Relaxed structures: P-3m1 CaMg2N2(0001) on 4H SiC(0001)A

3 cells of CaMg2N2(0001) on 4 of SiC(0001)A, with [01-10] along [11-20]; the film is strained by +0.8% and +0.8% in the plane and −0.4% along its normal. The learned potential PET-MAD placed the film on the substrate, for up to three pairs of terminations. DFT then relaxed up to 6 Å on each side of the interface, with the rest of the substrate held and the rest of the film rigid, and the same atoms of each slab alone.

The interface (40 C, 9 Ca, 18 Mg, 18 N and 40 Si atoms), relaxed in r2SCAN+rVV10:
125
Lattice="6.1479 0 0 -3.074 5.3243 0 0 0 56" pbc="T T F"
Si 3.072 1.773 6.958
C 1.629 0.942 7.886
C 4.512 0.941 7.884
C 3.071 3.441 7.881
C -0.004 3.549 8.02
Si 3.071 5.324 8.23
Si -1.455 2.71 8.578
Si 1.448 2.712 8.577
Si -0.003 5.225 8.579
C 3.073 5.324 10.285
C 3.073 0.009 10.457
C 1.545 2.656 10.456
C 4.6 2.656 10.456
Si -0.001 1.761 11.023
Si -1.55 4.443 11.023
Si 1.548 4.443 11.023
Si 3.073 1.773 11.056
C 0 1.775 12.925
C 3.074 1.775 12.925
C -1.537 4.437 12.925
C 1.537 4.437 12.925
Si 0 0 13.549
Si 3.074 0 13.549
Si -1.537 2.662 13.549
Si 1.537 2.662 13.549
C 0 0 15.434
C 3.074 0 15.434
C -1.537 2.662 15.434
C 1.537 2.662 15.434
Si 1.537 0.887 16.065
Si 4.611 0.887 16.065
Si 0 3.549 16.065
Si 3.074 3.549 16.065
C 1.537 0.887 17.957
C 4.611 0.887 17.957
C 0 3.549 17.957
C 3.074 3.549 17.957
Si 0 0 18.58
Si 3.074 0 18.58
Si -1.537 2.662 18.58
Si 1.537 2.662 18.58
C 0 0 20.466
C 3.074 0 20.466
C -1.537 2.662 20.466
C 1.537 2.662 20.466
Si 0 1.775 21.096
Si 3.074 1.775 21.096
Si -1.537 4.437 21.096
Si 1.537 4.437 21.096
C 0 1.775 22.988
C 3.074 1.775 22.988
C -1.537 4.437 22.988
C 1.537 4.437 22.988
Si 0 0 23.611
Si 3.074 0 23.611
Si -1.537 2.662 23.611
Si 1.537 2.662 23.611
C 0 0 25.497
C 3.074 0 25.497
C -1.537 2.662 25.497
C 1.537 2.662 25.497
Si 1.535 0.883 26.132
Si 4.604 0.88 26.138
Si 0.001 3.553 26.117
Si 3.082 3.558 26.127
C 1.526 0.888 28.001
C 4.582 0.87 28.046
C 0.011 3.542 28.019
C 3.109 3.571 28.014
Si -1.51 2.652 28.609
Si 1.573 2.684 28.606
Si 6.136 0.018 28.709
Si -0.044 5.286 28.691
C 1.647 2.68 30.434
C 0.006 0.085 30.548
Si 3.081 1.695 30.634
C -1.475 2.605 30.562
C -0.161 5.253 30.649
Si 0.233 1.8 31.128
Si -1.751 4.363 31.177
Mg 1.53 4.459 31.688
Mg 2.03 0.71 32.839
Mg 4.627 2.271 32.84
N 0.489 2.077 32.913
N -1.98 4.224 32.984
N 3.827 0.634 33.68
Ca 5.908 0.375 34.673
Ca -0.083 4.027 34.722
Ca 2.901 2.251 35.124
N 1.868 4.018 36.447
N 1.853 0.53 36.477
N -1.244 2.302 36.481
Mg 3.932 0.462 37
Mg 0.77 2.26 37.032
Mg -2.21 4.1 37.033
Mg 1.853 0.504 38.713
Mg -1.221 2.279 38.713
Mg 1.853 4.053 38.713
N 3.902 0.504 39.269
N 0.828 2.279 39.269
N -2.246 4.053 39.269
Ca -0.197 0.504 40.879
Ca 2.877 2.279 40.879
Ca -0.197 4.053 40.879
N 1.853 0.504 42.489
N -1.221 2.279 42.489
N 1.853 4.053 42.489
Mg 3.902 0.504 43.045
Mg 0.828 2.279 43.045
Mg -2.246 4.053 43.045
Mg 1.852 0.504 44.724
Mg -1.222 2.279 44.724
Mg 1.852 4.053 44.724
N 3.901 0.503 45.267
N 0.827 2.278 45.267
N -2.247 4.053 45.267
Ca -0.193 0.506 46.886
Ca 2.881 2.28 46.886
Ca -0.193 4.055 46.886
N 1.852 0.501 48.482
N -1.222 2.276 48.482
N 1.852 4.05 48.482
Mg 3.9 0.501 49.067
Mg 0.826 2.276 49.067
Mg -2.248 4.05 49.067

The strained slab of P-3m1 CaMg2N2(0001) alone (9 Ca, 18 Mg and 18 N atoms), relaxed in r2SCAN+rVV10:
45
Lattice="6.1479 0 0 -3.074 5.3243 0 0 0 30.24" pbc="T T F"
Mg 1.85 0.493 6.926
Mg -1.223 2.269 6.926
Mg 1.85 4.044 6.926
N 3.9 0.494 7.524
N 0.826 2.269 7.523
N -2.248 4.043 7.523
Ca -0.199 0.494 9.105
Ca 2.876 2.268 9.103
Ca -0.198 4.043 9.106
N 1.85 0.493 10.713
N -1.224 2.268 10.713
N 1.85 4.043 10.713
Mg 3.899 0.494 11.269
Mg 0.826 2.268 11.269
Mg -2.249 4.043 11.269
Mg 1.85 0.493 12.954
Mg -1.224 2.268 12.954
Mg 1.85 4.043 12.954
N 3.899 0.493 13.51
N 0.825 2.268 13.51
N -2.249 4.043 13.51
Ca -0.2 0.493 15.121
Ca 2.874 2.268 15.121
Ca -0.2 4.043 15.121
N 1.85 0.493 16.731
N -1.224 2.268 16.731
N 1.85 4.043 16.731
Mg 3.899 0.493 17.287
Mg 0.825 2.268 17.287
Mg -2.249 4.043 17.287
Mg 1.849 0.493 18.966
Mg -1.225 2.268 18.966
Mg 1.849 4.043 18.966
N 3.899 0.493 19.509
N 0.825 2.267 19.509
N -2.249 4.042 19.509
Ca -0.196 0.495 21.127
Ca 2.878 2.27 21.127
Ca -0.196 4.044 21.127
N 1.849 0.49 22.724
N -1.225 2.265 22.724
N 1.849 4.04 22.724
Mg 3.897 0.49 23.308
Mg 0.823 2.265 23.308
Mg -2.251 4.04 23.308

The interface (40 C, 9 Ca, 18 Mg, 18 N and 40 Si atoms), relaxed in r2SCAN+rVV10:
125
Lattice="6.1479 0 0 -3.074 5.3243 0 0 0 56" pbc="T T F"
C 0.018 0.01 6.685
C 3.049 0.013 6.691
C 1.536 2.64 6.694
Si 1.532 0.888 7.122
Si 4.608 0.702 7.195
Si 0.149 3.639 7.191
Si 2.921 3.638 7.19
C 1.536 0.887 9.109
C 4.61 0.903 9.104
C -0.016 3.542 9.103
C 3.088 3.54 9.103
Si 0.014 0.008 9.687
Si 3.058 0.009 9.689
Si 1.536 2.645 9.688
Si 4.611 2.661 9.697
C 0 0 11.587
C 3.074 0 11.587
C -1.537 2.662 11.587
C 1.537 2.662 11.587
Si 0 1.775 12.218
Si 3.074 1.775 12.218
Si -1.537 4.437 12.218
Si 1.537 4.437 12.218
C 0 1.775 14.11
C 3.074 1.775 14.11
C -1.537 4.437 14.11
C 1.537 4.437 14.11
Si 0 0 14.733
Si 3.074 0 14.733
Si -1.537 2.662 14.733
Si 1.537 2.662 14.733
C 0 0 16.619
C 3.074 0 16.619
C -1.537 2.662 16.619
C 1.537 2.662 16.619
Si 1.537 0.887 17.25
Si 4.611 0.887 17.25
Si 0 3.549 17.25
Si 3.074 3.549 17.25
C 1.537 0.887 19.141
C 4.611 0.887 19.141
C 0 3.549 19.141
C 3.074 3.549 19.141
Si 0 0 19.765
Si 3.074 0 19.765
Si -1.537 2.662 19.765
Si 1.537 2.662 19.765
C 0 0 21.65
C 3.074 0 21.65
C -1.537 2.662 21.65
C 1.537 2.662 21.65
Si 0 1.775 22.281
Si 3.074 1.775 22.281
Si -1.537 4.437 22.281
Si 1.537 4.437 22.281
C 0 1.775 24.173
C 3.074 1.775 24.173
C -1.537 4.437 24.173
C 1.537 4.437 24.173
Si 0 0 24.796
Si 3.074 0 24.796
Si -1.537 2.662 24.796
Si 1.537 2.662 24.796
C 3.073 0.001 26.681
C -1.533 2.663 26.681
C 1.538 2.661 26.683
C 3.075 5.32 26.681
Si 1.534 0.882 27.313
Si 4.612 0.887 27.319
Si 3.081 3.548 27.313
Si -0.001 3.555 27.313
C 1.532 0.882 29.218
C 4.613 0.886 29.187
C 3.083 3.543 29.219
C 0.002 3.557 29.218
Si 1.538 2.66 29.716
Si 3.096 0.017 29.896
Si 6.124 0.007 29.897
Si 4.619 2.635 29.897
C 1.539 2.657 31.755
Mg 2.888 0.323 32.506
Mg -1.163 2.652 32.507
Mg 2.878 4.997 32.508
N 1.528 2.673 32.95
N 4.606 0.884 33.674
N -1.541 4.434 33.664
Ca 0.451 0.785 35.101
Ca 3.692 2.659 35.097
Ca 0.45 4.527 35.097
N 2.551 0.888 36.709
N -0.515 2.658 36.709
N 2.552 4.428 36.709
Mg 4.602 0.883 37.271
Mg 1.529 2.658 37.253
Mg -1.544 4.432 37.272
Mg 2.553 0.883 38.953
Mg -0.521 2.658 38.953
Mg 2.553 4.433 38.953
N 4.603 0.883 39.509
N 1.529 2.658 39.509
N -1.545 4.433 39.509
Ca 0.504 0.883 41.119
Ca 3.578 2.658 41.119
Ca 0.504 4.433 41.119
N 2.553 0.883 42.729
N -0.521 2.658 42.729
N 2.553 4.433 42.729
Mg 4.603 0.883 43.285
Mg 1.529 2.658 43.285
Mg -1.545 4.433 43.285
Mg 2.553 0.883 44.964
Mg -0.521 2.658 44.964
Mg 2.553 4.433 44.964
N 4.602 0.883 45.507
N 1.528 2.657 45.507
N -1.546 4.432 45.507
Ca 0.507 0.885 47.125
Ca 3.581 2.66 47.125
Ca 0.507 4.434 47.125
N 2.553 0.88 48.722
N -0.521 2.655 48.722
N 2.553 4.43 48.722
Mg 4.601 0.88 49.306
Mg 1.527 2.655 49.306
Mg -1.547 4.43 49.306

The interface (40 C, 9 Ca, 18 Mg, 18 N and 40 Si atoms), relaxed in r2SCAN+rVV10:
125
Lattice="6.1479 0 0 -3.074 5.3243 0 0 0 56" pbc="T T F"
C 1.532 0.915 6.694
C 0.015 3.538 6.705
C 3.045 3.537 6.699
Si 1.531 2.664 7.125
Si -1.545 2.845 7.2
Si -2.903 5.225 7.209
Si -0.171 5.233 7.202
C 3.09 0.01 9.11
C 6.129 0.01 9.111
C 4.609 2.639 9.11
C 1.536 2.662 9.116
Si 0.011 1.781 9.717
Si 3.061 1.78 9.717
Si -1.537 4.435 9.719
Si 1.536 4.423 9.716
C 0 1.775 11.613
C 3.074 1.775 11.613
C -1.537 4.437 11.613
C 1.537 4.437 11.613
Si 0 0 12.236
Si 3.074 0 12.236
Si -1.537 2.662 12.236
Si 1.537 2.662 12.236
C 0 0 14.121
C 3.074 0 14.121
C -1.537 2.662 14.121
C 1.537 2.662 14.121
Si 1.537 0.887 14.752
Si 4.611 0.887 14.752
Si 0 3.549 14.752
Si 3.074 3.549 14.752
C 1.537 0.887 16.644
C 4.611 0.887 16.644
C 0 3.549 16.644
C 3.074 3.549 16.644
Si 0 0 17.267
Si 3.074 0 17.267
Si -1.537 2.662 17.267
Si 1.537 2.662 17.267
C 0 0 19.153
C 3.074 0 19.153
C -1.537 2.662 19.153
C 1.537 2.662 19.153
Si 0 1.775 19.784
Si 3.074 1.775 19.784
Si -1.537 4.437 19.784
Si 1.537 4.437 19.784
C 0 1.775 21.675
C 3.074 1.775 21.675
C -1.537 4.437 21.675
C 1.537 4.437 21.675
Si 0 0 22.299
Si 3.074 0 22.299
Si -1.537 2.662 22.299
Si 1.537 2.662 22.299
C 0 0 24.184
C 3.074 0 24.184
C -1.537 2.662 24.184
C 1.537 2.662 24.184
Si 1.537 0.887 24.815
Si 4.611 0.887 24.815
Si 0 3.549 24.815
Si 3.074 3.549 24.815
C 1.535 0.883 26.701
C 4.611 0.888 26.701
C 0.003 3.546 26.702
C 3.074 3.547 26.719
Si 6.145 0.001 27.333
Si -1.533 2.662 27.333
Si 1.537 2.655 27.333
Si 0 5.323 27.33
C -1.531 2.665 29.229
C 1.54 2.651 29.23
C 0.001 5.32 29.19
C 3.067 5.322 29.228
Si 0 1.77 29.745
Si 3.081 1.743 29.896
Si 1.51 4.442 29.899
Si -1.515 4.453 29.897
C -0.004 1.772 31.783
Mg 3.456 1.765 32.512
Mg 1.343 4.107 32.514
Mg -1.718 4.764 32.512
N -0.001 1.792 32.98
N 3.076 3.548 33.664
N 0.001 5.323 33.675
Ca 2.159 1.777 35.1
Ca -1.078 3.642 35.1
Ca 1.997 5.23 35.101
N 1.023 0.006 36.711
N 4.105 1.776 36.71
N 1.024 3.547 36.71
Mg 3.075 0.002 37.271
Mg 0.002 1.776 37.254
Mg 3.076 3.551 37.272
Mg 1.026 0.002 38.953
Mg 4.1 1.777 38.953
Mg 1.026 3.552 38.953
N 3.075 0.002 39.509
N 0.002 1.777 39.509
N 3.075 3.552 39.509
Ca 5.125 0.002 41.119
Ca 2.051 1.777 41.119
Ca -1.023 3.552 41.119
N 1.026 0.002 42.73
N 4.1 1.777 42.73
N 1.026 3.552 42.73
Mg 3.075 0.002 43.286
Mg 0.002 1.777 43.286
Mg 3.075 3.552 43.286
Mg 1.026 0.002 44.965
Mg 4.1 1.777 44.965
Mg 1.026 3.551 44.965
N 3.075 0.002 45.508
N 0.001 1.776 45.508
N 3.075 3.551 45.508
Ca 5.128 0.004 47.126
Ca 2.054 1.779 47.126
Ca -1.02 3.554 47.126
N 4.1 1.774 48.723
N 1.026 3.549 48.723
N -2.048 5.323 48.723
Mg 0 1.774 49.307
Mg 3.073 3.549 49.307
Mg 0 5.323 49.307
